Relaxed structures from a DFT study of an O vacancy holding one H in amorphous Ga-Zn oxide (Ga:Zn = 1:5)

They can include metastable forms and reference structures, such as a clean host or a free molecule. Learned potentials proposed many of the starting structures, and made any amorphous part.

A periodic cell (Ga12HO77Zn60, charge +1), relaxed in r2SCAN:
150
Lattice="12.4633 0 0 0 12.4633 0 0 0 12.4633" pbc="T T T"
O 2.191 4.349 0.123
Ga 5.965 3.713 0.415
O 7.323 7.153 0.457
O 6.345 12.381 0.644
O 2.945 11.762 0.782
Zn 0.458 4.892 0.94
O 0.254 9.178 0.876
O 5.213 9.501 0.886
O 3.397 6.762 0.997
Zn 11.969 7.355 0.96
Zn 7.303 9.113 1.074
Zn 10.768 9.868 1.105
Zn 2.926 2.801 1.186
O 11.79 3.381 1.18
O 10.08 7.933 1.195
O 4.806 2.58 1.281
Zn 9.861 3.792 1.41
Zn 4.794 11.456 1.429
Zn 10.258 0.432 1.529
Zn 7.301 1.224 1.6
Ga 4.345 8.143 1.784
O 12.17 0.612 1.925
O 9.114 1.964 1.924
Zn 1.687 0.248 1.959
O 6.605 4.37 2.038
Zn 1.552 9.586 2.149
Zn 6.924 6.174 2.153
O 0.443 6.333 2.362
Zn 2.366 6.332 2.641
O 10.407 11.096 2.564
O 1.914 2.061 2.716
Zn 12.427 2.41 2.756
O 10.064 5.132 2.814
Zn 9.624 7.004 2.932
O 5.581 7.44 2.938
O 2.896 8.481 2.888
O 7.842 9.352 2.926
O 1.336 11.139 3.214
Zn 5.684 3.237 3.302
O 6.987 1.646 3.438
O 4.718 11.388 3.371
Zn 12.014 11.866 3.507
Zn 9.532 9.812 3.759
O 2.847 4.998 3.928
Zn 5.513 0.57 4.022
Zn 8.82 2.061 4.02
O 7.922 6.637 3.979
Ga 6.917 8.185 3.99
O 11.063 2.66 4.112
Zn 12.257 6.94 4.159
O 10.689 8.105 4.198
Zn 2.934 11.28 4.271
Ga 10.501 4.411 4.439
Zn 2.653 2.078 4.521
O 4.552 2.202 4.533
Zn 4.432 5.381 4.846
Zn 3.103 8.117 4.84
O 1.451 7.154 5.119
Zn 5.426 10.445 5.134
O 5.952 4.332 5.192
O 11.924 0.141 5.333
O 8.926 3.909 5.309
Zn 1.45 4.951 5.325
O 11.773 5.325 5.428
O 2.586 0.271 5.521
Zn 7.582 5.321 5.455
O 3.586 9.868 5.472
O 8.976 0.961 5.742
O 1.345 2.985 5.701
O 4.522 7.086 5.668
O 6.661 8.945 5.665
O 9.625 10.211 5.692
Zn 11.998 2.171 5.768
Zn 10.184 11.997 5.804
O 5.827 12.215 5.786
Zn 10.573 8.421 6.134
Zn 5.522 2.76 6.255
Zn 0.961 12.277 6.495
Zn 4.149 0.232 6.721
Zn 7.408 0.257 6.756
Ga 5.799 7.602 6.826
Zn 9.116 2.667 6.857
Zn 1.235 7.241 7.021
Zn 8.219 9.64 6.988
O 11.034 3 7.324
O 7.003 6.216 7.271
Zn 3.077 9.908 7.323
O 4.095 2.063 7.419
O 7.203 2.187 7.399
Zn 2.138 2.522 7.416
O 1.394 5.301 7.441
O 11.989 8.151 7.381
Zn 11.818 4.859 7.483
O 9.215 8.1 7.64
O 1.348 10.872 7.764
O 7.373 11.085 7.894
O 0.929 1.136 8.053
O 4.209 11.289 8.056
O 2.44 8.291 8.184
O 5.544 8.668 8.318
O 4.31 5.808 8.354
Zn 0.645 9.319 8.542
Zn 6.021 5.046 8.628
Ga 5.773 10.542 8.624
Ga 2.682 5.121 8.767
Zn 8.203 6.917 8.836
Zn 11.825 2.009 8.879
Zn 10.804 7.644 8.966
Zn 1.938 12.179 9.067
O 11.432 5.742 9.185
Zn 3.956 7.61 9.176
Zn 7.133 2.047 9.311
O 2.5 3.367 9.297
O 10.619 0.538 9.38
Zn 4.022 2.049 9.378
O 5.572 3.257 9.629
O 8.8 2.947 10.072
O 7.334 5.553 10.062
O 12.435 8.48 10.104
O 3.29 0.517 10.201
O 2.322 6.065 10.36
Zn 0.477 6.63 10.387
O 9.318 7.665 10.406
O 7.704 0.549 10.501
H 5.377 3.747 10.47
O 5.727 10.772 10.476
Ga 9.422 1.266 10.579
O 12.093 3.047 10.579
Zn 11.022 4.686 10.837
Zn 11.5 12.021 10.794
O 0.974 11.54 10.879
Zn 1.556 3.274 10.987
O 4.641 7.556 10.984
Zn 9.344 9.416 11.072
Ga 7.936 4.092 11.285
Zn 6.194 6.475 11.443
Zn 5.137 9.282 11.425
Zn 0.298 9.746 11.49
Ga 6.978 11.676 11.531
Ga 2.363 0.108 11.712
O 4.969 4.893 11.738
O 10.843 10.41 11.67
Ga 3.331 5.753 11.934
O 12.085 6.021 12.01
O 10.475 0.854 12.061
O 9.462 4.827 12.121
O 7.961 10.212 12.09
Zn 9.205 6.811 12.229
O 1.614 1.702 12.287
Zn 12.081 1.969 12.345

A periodic cell (Ga12HO77Zn60, charge +1), relaxed in HSE06:
150
Lattice="12.4633 0 0 0 12.4633 0 0 0 12.4633" pbc="T T T"
O 2.192 4.34 0.124
Ga 5.941 3.723 0.411
O 7.315 7.153 0.46
O 6.352 12.371 0.646
O 2.94 11.768 0.769
Zn 0.459 4.89 0.932
O 0.261 9.168 0.871
O 5.196 9.5 0.883
O 3.401 6.758 0.992
Zn 11.971 7.347 0.961
Zn 7.293 9.115 1.077
Zn 10.776 9.849 1.107
O 4.811 2.543 1.227
Zn 2.933 2.787 1.177
O 11.792 3.381 1.182
O 10.084 7.92 1.195
Zn 9.867 3.792 1.415
Zn 4.79 11.462 1.426
Zn 10.265 0.43 1.529
Zn 7.285 1.237 1.596
Ga 4.339 8.14 1.778
Zn 1.68 0.248 1.948
O 12.169 0.61 1.938
O 9.114 1.955 1.925
O 6.535 4.391 2.039
Zn 1.552 9.585 2.147
Zn 6.904 6.182 2.155
O 0.447 6.325 2.359
Zn 2.368 6.333 2.646
O 10.42 11.085 2.562
O 1.921 2.055 2.711
Zn 12.43 2.406 2.751
O 10.058 5.126 2.826
Zn 9.627 7 2.942
O 5.583 7.469 2.934
O 2.892 8.469 2.879
O 7.853 9.348 2.925
O 1.346 11.137 3.206
Zn 5.696 3.24 3.326
O 6.986 1.651 3.434
O 4.72 11.398 3.368
Zn 12.025 11.857 3.508
Zn 9.54 9.814 3.761
O 2.857 5.011 3.943
Zn 5.518 0.573 4.029
Zn 8.82 2.048 4.017
O 7.911 6.636 3.972
Ga 6.924 8.191 3.983
O 11.075 2.664 4.117
Zn 12.264 6.934 4.16
O 10.693 8.099 4.202
Zn 2.94 11.28 4.27
Ga 10.505 4.405 4.442
Zn 2.656 2.071 4.516
O 4.554 2.201 4.537
Zn 3.111 8.122 4.837
Zn 4.434 5.393 4.874
O 1.457 7.161 5.114
Zn 5.422 10.453 5.136
O 5.948 4.33 5.209
O 11.93 0.134 5.336
O 8.931 3.915 5.312
Zn 1.45 4.945 5.326
O 11.777 5.32 5.423
O 2.592 0.266 5.521
Zn 7.581 5.318 5.454
O 3.586 9.871 5.472
O 8.978 0.955 5.741
O 1.353 2.98 5.702
O 4.539 7.102 5.669
O 6.668 8.952 5.652
O 9.637 10.219 5.692
Zn 12.005 2.174 5.772
Zn 10.197 12.003 5.822
O 5.836 12.219 5.786
Zn 10.579 8.43 6.137
Zn 5.525 2.746 6.26
Zn 0.97 12.274 6.493
Zn 4.154 0.229 6.722
Zn 7.411 0.255 6.764
Zn 9.114 2.664 6.845
Ga 5.819 7.614 6.818
Zn 1.243 7.236 7.013
Zn 8.232 9.644 6.982
O 11.033 3.003 7.324
O 7.006 6.226 7.273
Zn 3.08 9.922 7.326
O 4.093 2.057 7.424
O 7.209 2.176 7.411
Zn 2.14 2.513 7.417
O 1.397 5.3 7.446
O 11.998 8.15 7.374
Zn 11.82 4.86 7.484
O 9.223 8.105 7.644
O 1.351 10.876 7.769
O 7.385 11.08 7.898
O 0.913 1.141 8.045
O 4.236 11.28 8.044
O 2.449 8.293 8.172
O 5.563 8.669 8.31
O 4.301 5.799 8.354
Zn 0.658 9.306 8.525
Zn 6.017 5.065 8.646
Ga 5.788 10.538 8.624
Ga 2.677 5.12 8.775
Zn 8.205 6.925 8.84
Zn 11.806 2.005 8.878
Zn 10.811 7.649 8.963
Zn 1.891 12.192 9.08
O 11.43 5.747 9.184
Zn 3.969 7.609 9.159
Zn 7.137 2.055 9.325
O 2.497 3.369 9.295
O 10.606 0.535 9.388
Zn 4.016 2.051 9.38
O 5.572 3.251 9.642
O 8.795 2.943 10.094
O 7.33 5.56 10.069
O 12.442 8.487 10.098
O 3.272 0.515 10.193
O 2.316 6.056 10.366
Zn 0.474 6.639 10.387
O 9.316 7.673 10.405
O 7.707 0.546 10.511
H 5.382 3.742 10.476
O 5.728 10.778 10.469
Ga 9.418 1.264 10.589
O 12.09 3.049 10.577
Zn 11.022 4.693 10.836
Zn 11.479 12.01 10.801
O 0.96 11.544 10.882
Zn 1.552 3.269 10.984
O 4.643 7.575 10.969
Zn 9.328 9.426 11.064
Ga 7.932 4.1 11.293
Zn 6.178 6.481 11.447
Zn 5.121 9.299 11.427
Zn 0.29 9.745 11.489
Ga 6.971 11.676 11.53
Ga 2.358 0.107 11.704
O 4.956 4.897 11.731
O 10.835 10.399 11.672
Ga 3.321 5.744 11.936
O 12.091 6.019 12.007
O 10.479 0.852 12.06
O 9.458 4.828 12.122
O 7.941 10.204 12.08
Zn 9.193 6.814 12.226
O 1.607 1.694 12.279
Zn 12.077 1.981 12.34

A periodic cell (Ga12HO77Zn60, charge +1), relaxed in r2SCAN:
150
Lattice="12.4633 0 0 0 12.4633 0 0 0 12.4633" pbc="T T T"
O 2.082 4.312 0.166
H 7.018 7.393 0.275
O 7.419 6.538 0.477
O 2.852 11.738 0.799
O 6.543 12.074 0.751
O 0.224 9.156 0.915
O 5.143 9.588 0.861
Zn 0.382 4.894 0.975
O 3.377 6.761 1.01
Zn 11.991 7.331 1.04
O 4.816 2.613 1.104
Zn 2.879 2.755 1.121
O 11.791 3.337 1.183
O 10.079 7.876 1.216
Zn 10.748 9.803 1.175
Zn 9.886 3.737 1.39
Zn 7.102 10.068 1.377
Zn 4.649 11.477 1.405
Zn 10.322 0.408 1.54
Zn 7.416 1.12 1.528
Ga 4.306 8.193 1.729
Zn 1.683 0.232 2.024
O 12.202 0.613 1.984
O 9.149 1.92 1.957
Zn 6.734 6.038 2.182
Zn 1.528 9.576 2.179
O 0.458 6.293 2.423
O 10.418 11.094 2.576
O 2.002 2.054 2.728
Zn 2.397 6.289 2.701
Zn 0.048 2.424 2.76
O 9.996 5.081 2.807
O 5.663 7.61 2.791
Zn 5.435 3.043 2.906
O 2.89 8.479 2.89
Zn 9.641 6.985 2.955
O 7.846 9.586 3.012
O 6.897 1.652 3.27
O 1.312 11.11 3.26
O 4.691 11.472 3.347
O 6.121 4.745 3.358
Zn 12.008 11.878 3.558
Zn 9.592 9.834 3.835
O 3.002 4.97 3.943
Ga 6.952 8.258 3.934
Zn 8.705 2.032 4.003
O 7.96 6.73 3.952
Zn 5.48 0.639 4.055
O 11.21 2.689 4.122
O 10.711 8.123 4.217
Zn 12.255 6.898 4.252
Zn 2.913 11.266 4.295
Ga 10.513 4.367 4.426
Zn 2.698 2.163 4.553
O 4.615 2.345 4.591
Zn 4.712 5.3 4.751
Zn 3.161 8.066 4.824
Zn 7.459 5.017 4.861
O 1.513 7.056 5.127
Zn 5.419 10.528 5.087
O 8.887 3.748 5.166
O 11.918 0.171 5.357
Zn 1.681 4.971 5.391
O 2.575 0.323 5.459
O 11.668 5.355 5.478
O 3.601 9.852 5.453
O 4.616 7.065 5.592
O 6.675 9.097 5.579
O 8.91 0.941 5.691
O 9.649 10.246 5.748
Zn 12.068 2.209 5.796
O 1.41 3.045 5.753
Zn 10.185 12.042 5.832
O 5.774 12.293 5.8
O 6.002 4.51 6.11
Zn 10.579 8.447 6.178
Zn 5.554 2.676 6.371
Zn 0.974 12.29 6.477
Zn 4.08 0.329 6.704
Ga 5.753 7.868 6.746
Zn 7.393 0.241 6.781
Zn 9.099 2.641 6.865
Zn 1.27 7.193 7.04
Zn 8.235 9.687 7.052
O 11.017 2.994 7.316
O 12.035 8.077 7.347
Zn 3.093 9.88 7.312
O 7.039 6.808 7.443
O 7.247 2.112 7.497
Zn 2.169 2.586 7.504
Zn 11.826 4.876 7.453
O 1.518 5.278 7.501
O 4.107 2.088 7.55
O 1.3 10.839 7.705
O 9.342 8.287 7.785
Zn 6.156 5.156 7.9
O 7.262 11.093 7.893
O 0.961 1.147 8.01
O 5.162 8.937 8.132
O 4.023 11.442 8.057
O 2.386 8.292 8.21
Zn 0.602 9.304 8.521
Ga 5.607 10.704 8.603
O 4.469 5.794 8.69
Zn 11.842 1.958 8.841
Ga 2.773 5.137 8.882
Zn 8.194 7.027 8.927
Zn 10.815 7.628 8.969
Zn 2 12.108 8.975
O 11.459 5.718 9.18
Zn 3.902 7.74 9.225
O 10.678 0.473 9.361
Zn 7.075 1.937 9.396
O 2.558 3.376 9.374
Zn 4.04 1.992 9.532
O 7.33 5.271 9.747
O 8.825 2.85 10.039
O 12.36 8.464 10.091
O 3.12 0.463 10.233
O 2.296 6.129 10.424
Zn 0.437 6.616 10.411
O 5.579 10.878 10.445
O 7.879 0.359 10.487
O 5.597 2.216 10.545
Zn 5.715 5.98 10.49
O 9.271 7.534 10.489
Ga 9.496 1.225 10.557
O 12.095 2.993 10.554
Zn 11.028 4.617 10.779
Zn 11.442 11.908 10.796
O 4.826 7.611 10.909
O 0.869 11.421 10.927
Zn 1.545 3.206 10.987
Ga 7.945 4.076 11.164
Zn 9.251 9.281 11.176
Zn 5.565 9.216 11.415
Ga 6.943 11.632 11.413
Zn 0.199 9.667 11.522
O 4.724 4.773 11.604
Ga 2.218 0.018 11.711
O 10.687 10.346 11.739
O 7.592 9.896 11.941
Ga 3.213 5.689 12.014
O 12 6.028 12.036
O 10.509 0.803 12.071
Ga 5.746 3.284 12.075
O 9.487 4.685 12.07
O 1.582 1.663 12.314
Zn 12.071 1.948 12.331
Zn 9.362 6.648 12.273

A periodic cell (Ga12HO77Zn60, charge +1), relaxed in HSE06:
150
Lattice="12.4633 0 0 0 12.4633 0 0 0 12.4633" pbc="T T T"
O 2.084 4.305 0.168
H 6.949 7.308 0.205
O 7.416 6.516 0.478
O 6.538 12.075 0.748
O 2.853 11.752 0.79
O 0.235 9.143 0.909
O 5.131 9.585 0.865
Zn 0.382 4.888 0.967
O 3.371 6.768 1.001
Zn 11.991 7.323 1.035
O 4.822 2.617 1.101
Zn 2.881 2.748 1.119
O 11.789 3.336 1.185
O 10.085 7.866 1.217
Zn 10.763 9.788 1.177
Zn 9.886 3.736 1.397
Zn 7.093 10.063 1.372
Zn 4.644 11.478 1.406
Zn 10.332 0.407 1.545
Zn 7.403 1.132 1.521
Ga 4.301 8.187 1.73
Zn 1.677 0.231 2.017
O 12.203 0.61 1.998
O 9.146 1.905 1.961
Zn 6.731 6.05 2.192
Zn 1.526 9.567 2.184
O 0.453 6.285 2.422
O 10.432 11.081 2.578
O 2.007 2.047 2.726
Zn 2.388 6.295 2.699
Zn 0.05 2.42 2.755
O 9.989 5.074 2.818
O 5.665 7.622 2.785
Zn 5.435 3.044 2.91
O 2.889 8.466 2.889
Zn 9.647 6.981 2.962
O 7.853 9.579 3.001
O 6.887 1.646 3.262
O 1.321 11.106 3.253
O 4.689 11.475 3.347
O 6.125 4.743 3.357
Zn 12.019 11.868 3.561
Zn 9.592 9.836 3.84
O 3.013 4.988 3.944
O 7.952 6.731 3.941
Ga 6.958 8.262 3.924
Zn 8.685 2.018 4.004
Zn 5.479 0.636 4.063
O 11.236 2.704 4.131
O 10.714 8.119 4.22
Zn 12.255 6.881 4.259
Zn 2.916 11.263 4.298
Ga 10.508 4.359 4.429
Zn 2.697 2.15 4.552
O 4.614 2.34 4.591
Zn 4.726 5.315 4.742
Zn 3.162 8.065 4.83
Zn 7.461 5.009 4.852
O 1.513 7.051 5.131
Zn 5.411 10.53 5.089
O 8.883 3.736 5.155
O 11.92 0.166 5.359
Zn 1.716 4.973 5.404
O 2.575 0.316 5.462
O 11.632 5.365 5.488
O 3.597 9.851 5.457
O 4.626 7.073 5.591
O 6.675 9.1 5.56
O 8.907 0.929 5.693
Zn 12.078 2.219 5.802
O 1.424 3.049 5.757
O 9.656 10.25 5.752
Zn 10.194 12.045 5.85
O 5.774 12.29 5.802
O 6.007 4.511 6.111
Zn 10.582 8.446 6.18
Zn 5.547 2.682 6.372
Zn 0.975 12.29 6.479
Zn 4.08 0.324 6.707
Ga 5.763 7.882 6.732
Zn 7.386 0.242 6.787
Zn 9.091 2.634 6.852
Zn 1.273 7.189 7.042
Zn 8.252 9.692 7.059
O 11.011 2.994 7.317
O 12.041 8.081 7.343
Zn 3.096 9.895 7.319
O 7.037 6.828 7.446
O 4.104 2.084 7.547
O 7.245 2.107 7.504
Zn 2.17 2.581 7.509
Zn 11.807 4.881 7.45
O 1.529 5.28 7.506
O 1.301 10.845 7.71
O 9.347 8.283 7.789
Zn 6.152 5.181 7.887
O 7.267 11.09 7.897
O 0.947 1.153 8.008
O 5.169 8.946 8.116
O 4.037 11.443 8.06
O 2.396 8.293 8.202
Zn 0.614 9.295 8.509
Ga 5.614 10.704 8.601
O 4.465 5.788 8.694
Zn 11.822 1.955 8.842
Ga 2.771 5.137 8.89
Zn 8.202 7.019 8.931
Zn 10.825 7.638 8.972
Zn 1.963 12.119 8.988
O 11.459 5.726 9.178
Zn 3.922 7.744 9.208
O 10.665 0.47 9.372
Zn 7.087 1.948 9.408
O 2.562 3.38 9.375
Zn 4.038 1.979 9.526
O 7.334 5.279 9.753
O 8.826 2.849 10.06
O 12.373 8.472 10.089
O 3.111 0.459 10.231
O 2.298 6.121 10.429
Zn 0.441 6.625 10.41
O 5.586 10.885 10.439
O 7.878 0.367 10.508
O 5.592 2.244 10.532
Zn 5.695 5.963 10.478
O 9.274 7.549 10.493
Ga 9.493 1.225 10.569
O 12.095 2.997 10.553
Zn 11.032 4.626 10.781
Zn 11.428 11.902 10.806
O 4.854 7.624 10.886
O 0.863 11.43 10.925
Zn 1.544 3.203 10.983
Ga 7.948 4.087 11.172
Zn 9.24 9.297 11.173
Zn 5.549 9.235 11.421
Ga 6.938 11.635 11.417
Zn 0.203 9.672 11.522
O 4.725 4.786 11.628
Ga 2.216 0.021 11.708
O 10.691 10.338 11.743
O 7.59 9.909 11.939
Ga 3.205 5.683 12.02
O 12.018 6.023 12.032
O 10.513 0.802 12.073
Ga 5.739 3.289 12.071
O 9.491 4.69 12.072
O 1.578 1.659 12.308
Zn 12.068 1.96 12.325
Zn 9.344 6.656 12.27

A periodic cell (Ga12HO77Zn60, charge +1), relaxed in r2SCAN:
150
Lattice="12.4633 0 0 0 12.4633 0 0 0 12.4633" pbc="T T T"
O 2.241 4.361 0.097
O 7.278 6.97 0.483
O 6.124 12.451 0.526
O 5.138 9.548 0.849
O 0.25 9.175 0.89
O 2.789 11.675 0.856
Zn 0.555 4.965 0.99
O 3.31 6.844 1.013
Zn 11.976 7.367 1.08
Zn 7.201 9.041 1.122
O 4.615 2.577 1.191
O 11.874 3.456 1.151
O 10.082 7.923 1.222
Zn 10.781 9.879 1.163
Zn 2.684 2.84 1.276
H 8.678 12.014 1.264
Zn 4.693 11.467 1.395
Zn 10.153 0.377 1.49
Zn 9.955 3.807 1.457
Zn 7.56 0.714 1.636
Ga 4.251 8.243 1.775
O 12.075 0.642 1.932
Zn 1.595 0.245 2.022
O 9.198 2.12 1.999
Zn 6.667 6.102 2.086
Zn 1.536 9.685 2.141
O 0.463 6.331 2.447
Zn 2.389 6.361 2.737
O 10.553 10.975 2.697
O 1.876 2.042 2.807
Zn 12.377 2.424 2.755
O 10.063 5.172 2.829
O 5.589 7.617 2.842
Zn 5.524 3 2.898
O 2.837 8.534 2.927
O 7.876 9.368 2.889
Zn 9.602 7.044 2.981
O 6.9 1.568 3.201
O 6.111 4.756 3.254
O 1.29 11.171 3.286
O 4.64 11.445 3.353
Zn 11.984 11.919 3.582
Zn 9.54 9.792 3.8
Zn 8.72 2.089 3.93
O 2.975 4.994 3.94
Zn 5.461 0.612 4.017
O 7.926 6.702 3.963
Ga 6.92 8.226 3.967
O 11.197 2.75 4.178
Zn 12.248 6.917 4.278
O 10.698 8.097 4.267
Zn 2.88 11.282 4.325
Ga 10.497 4.428 4.457
Zn 2.696 2.164 4.576
O 4.622 2.337 4.566
Zn 4.704 5.329 4.695
Zn 7.425 5.019 4.819
Zn 3.14 8.097 4.853
Zn 5.387 10.526 5.036
O 8.866 3.782 5.16
O 1.511 7.063 5.163
O 11.922 0.235 5.388
Zn 1.641 4.988 5.398
O 2.558 0.344 5.497
O 11.674 5.372 5.519
O 4.649 7.106 5.544
O 3.579 9.874 5.5
O 8.885 0.978 5.646
O 6.676 9.142 5.575
O 9.62 10.291 5.706
Zn 12.075 2.261 5.824
O 1.432 3.064 5.792
Zn 10.174 12.082 5.767
O 5.758 12.286 5.776
O 5.978 4.538 6.075
Zn 10.575 8.505 6.183
Zn 5.551 2.699 6.338
Zn 0.955 12.323 6.528
Zn 4.086 0.309 6.692
Zn 7.378 0.263 6.72
Ga 5.745 7.917 6.73
Zn 9.092 2.644 6.819
Zn 8.232 9.786 7.013
Zn 1.258 7.219 7.071
O 10.995 3.018 7.347
O 7.024 6.838 7.439
O 12.019 8.115 7.365
Zn 3.094 9.888 7.364
O 4.131 2.081 7.542
O 7.215 2.123 7.489
Zn 2.181 2.571 7.519
Zn 11.797 4.906 7.499
O 1.411 5.286 7.532
O 1.322 10.881 7.744
O 9.34 8.406 7.796
Zn 6.013 5.265 7.866
O 7.248 11.153 7.894
O 0.977 1.164 8.09
O 4.022 11.47 8.093
O 5.173 8.938 8.16
O 2.389 8.296 8.251
O 4.335 5.804 8.505
Zn 0.598 9.346 8.511
Ga 5.613 10.717 8.611
Ga 2.71 5.122 8.848
Zn 11.826 1.987 8.865
Zn 8.137 7.254 8.89
Zn 10.802 7.677 8.99
Zn 2.041 12.134 9.04
O 11.42 5.775 9.227
Zn 3.957 7.629 9.196
O 10.662 0.475 9.334
Zn 7.049 1.854 9.367
O 2.605 3.37 9.4
Zn 4.071 1.963 9.478
O 8.802 2.795 9.929
O 7.286 5.49 9.851
O 12.356 8.525 10.09
O 3.199 0.501 10.313
O 2.343 6.128 10.407
Zn 0.529 6.745 10.41
O 5.55 10.867 10.441
O 7.796 0.377 10.5
Ga 9.456 1.149 10.546
O 5.63 2.493 10.509
O 9.22 7.645 10.48
O 12.132 3.034 10.572
Ga 8.476 4.399 10.597
Zn 11.501 11.978 10.791
Zn 11.286 4.737 10.917
O 0.923 11.475 10.901
Zn 1.579 3.202 11.008
O 4.753 7.536 10.967
Zn 9.252 9.433 11.126
Zn 6.254 6.369 11.326
Zn 5.315 9.259 11.391
Zn 0.231 9.725 11.521
Ga 6.851 11.651 11.521
O 10.739 10.408 11.72
Ga 2.259 0.035 11.773
O 5.011 4.963 11.937
O 7.605 9.966 11.924
O 10.523 0.878 12.023
O 9.498 4.84 12.024
Ga 3.357 5.844 11.963
Ga 5.146 3.173 12.071
O 12.175 6.095 12.056
Zn 9.187 6.834 12.317
O 1.583 1.679 12.357
Zn 12.065 1.97 12.382

A periodic cell (Ga12HO77Zn60, charge +1), relaxed in HSE06:
150
Lattice="12.4633 0 0 0 12.4633 0 0 0 12.4633" pbc="T T T"
O 2.243 4.359 0.101
O 7.278 6.981 0.484
O 6.126 12.442 0.524
O 2.799 11.701 0.838
O 0.255 9.17 0.893
O 5.125 9.542 0.856
Zn 0.551 4.963 0.985
O 3.311 6.847 1.007
Zn 11.976 7.363 1.071
Zn 7.198 9.048 1.121
O 4.625 2.591 1.172
O 11.876 3.454 1.156
O 10.086 7.917 1.224
Zn 10.785 9.868 1.172
Zn 2.691 2.822 1.264
H 8.687 12.004 1.265
Zn 4.689 11.468 1.396
Zn 10.161 0.391 1.49
Zn 9.961 3.806 1.472
Zn 7.558 0.706 1.633
Ga 4.25 8.232 1.778
O 12.082 0.634 1.938
Zn 1.592 0.234 2.014
O 9.2 2.119 2.01
Zn 6.678 6.117 2.096
Zn 1.52 9.651 2.172
O 0.457 6.328 2.444
Zn 12.386 2.414 2.749
Zn 2.379 6.367 2.733
O 10.559 10.968 2.704
O 1.885 2.03 2.798
O 10.057 5.168 2.843
O 5.591 7.625 2.844
Zn 5.527 2.991 2.893
O 2.84 8.511 2.932
O 7.884 9.365 2.89
Zn 9.61 7.043 2.987
O 6.899 1.558 3.197
O 6.121 4.747 3.234
O 1.301 11.16 3.282
O 4.645 11.443 3.354
Zn 11.995 11.907 3.579
Zn 9.545 9.796 3.812
Zn 8.706 2.077 3.935
O 2.979 5.008 3.936
O 7.917 6.7 3.944
Zn 5.467 0.605 4.026
Ga 6.927 8.229 3.959
O 11.224 2.762 4.182
Zn 12.246 6.9 4.283
O 10.7 8.094 4.271
Zn 2.889 11.276 4.325
Ga 10.498 4.419 4.461
Zn 2.694 2.146 4.571
O 4.62 2.325 4.553
Zn 4.717 5.338 4.661
Zn 7.431 5.006 4.795
Zn 3.147 8.088 4.866
Zn 5.386 10.53 5.044
O 8.867 3.771 5.151
O 1.511 7.059 5.167
O 11.924 0.229 5.387
Zn 1.668 4.987 5.404
O 2.564 0.332 5.5
O 11.646 5.381 5.528
O 4.662 7.101 5.549
O 3.583 9.867 5.502
O 6.68 9.141 5.561
O 8.886 0.967 5.655
O 9.631 10.292 5.719
Zn 12.082 2.265 5.828
O 1.444 3.064 5.79
Zn 10.183 12.082 5.788
O 5.762 12.287 5.782
O 5.974 4.519 6.04
Zn 10.575 8.499 6.188
Zn 5.545 2.686 6.328
Zn 0.958 12.319 6.524
Zn 4.087 0.298 6.701
Zn 7.376 0.263 6.734
Ga 5.76 7.927 6.717
Zn 9.085 2.639 6.809
Zn 8.249 9.785 7.024
Zn 1.251 7.214 7.07
O 10.99 3.02 7.347
O 7.017 6.831 7.431
O 12.02 8.12 7.369
Zn 3.093 9.9 7.367
O 4.128 2.075 7.537
O 7.215 2.118 7.499
Zn 2.182 2.562 7.517
Zn 11.786 4.91 7.498
O 1.408 5.284 7.534
O 1.322 10.884 7.746
Zn 5.958 5.287 7.793
O 9.335 8.385 7.795
O 7.254 11.144 7.9
O 0.961 1.169 8.08
O 4.04 11.459 8.096
O 2.393 8.296 8.238
O 5.191 8.932 8.153
O 4.316 5.797 8.508
Zn 0.61 9.336 8.504
Ga 5.622 10.707 8.612
Zn 11.81 1.986 8.865
Ga 2.696 5.122 8.853
Zn 8.144 7.227 8.887
Zn 10.807 7.689 8.999
Zn 2 12.144 9.048
O 11.417 5.782 9.229
Zn 3.966 7.629 9.178
O 10.645 0.48 9.345
Zn 7.052 1.868 9.382
O 2.6 3.372 9.395
Zn 4.061 1.963 9.473
O 7.309 5.524 9.89
O 8.789 2.805 9.965
O 12.37 8.539 10.095
O 3.188 0.498 10.299
O 2.333 6.116 10.411
Zn 0.524 6.755 10.411
O 5.564 10.861 10.438
O 7.796 0.383 10.509
O 5.616 2.501 10.507
O 9.234 7.665 10.48
Ga 9.448 1.156 10.557
O 12.131 3.043 10.57
Ga 8.474 4.413 10.617
Zn 11.484 11.98 10.802
Zn 11.286 4.746 10.918
O 0.914 11.491 10.903
Zn 1.575 3.212 11.004
O 4.736 7.553 10.96
Zn 9.248 9.451 11.123
Zn 6.237 6.391 11.334
Zn 5.262 9.279 11.402
Zn 0.23 9.738 11.528
Ga 6.853 11.65 11.522
O 10.744 10.409 11.729
Ga 2.259 0.045 11.762
O 4.999 4.975 11.928
O 7.62 9.988 11.939
O 10.525 0.89 12.02
O 9.504 4.846 12.029
Ga 3.345 5.844 11.962
Ga 5.138 3.194 12.058
O 12.186 6.094 12.055
O 1.583 1.684 12.343
Zn 9.182 6.846 12.308
Zn 12.066 1.985 12.374
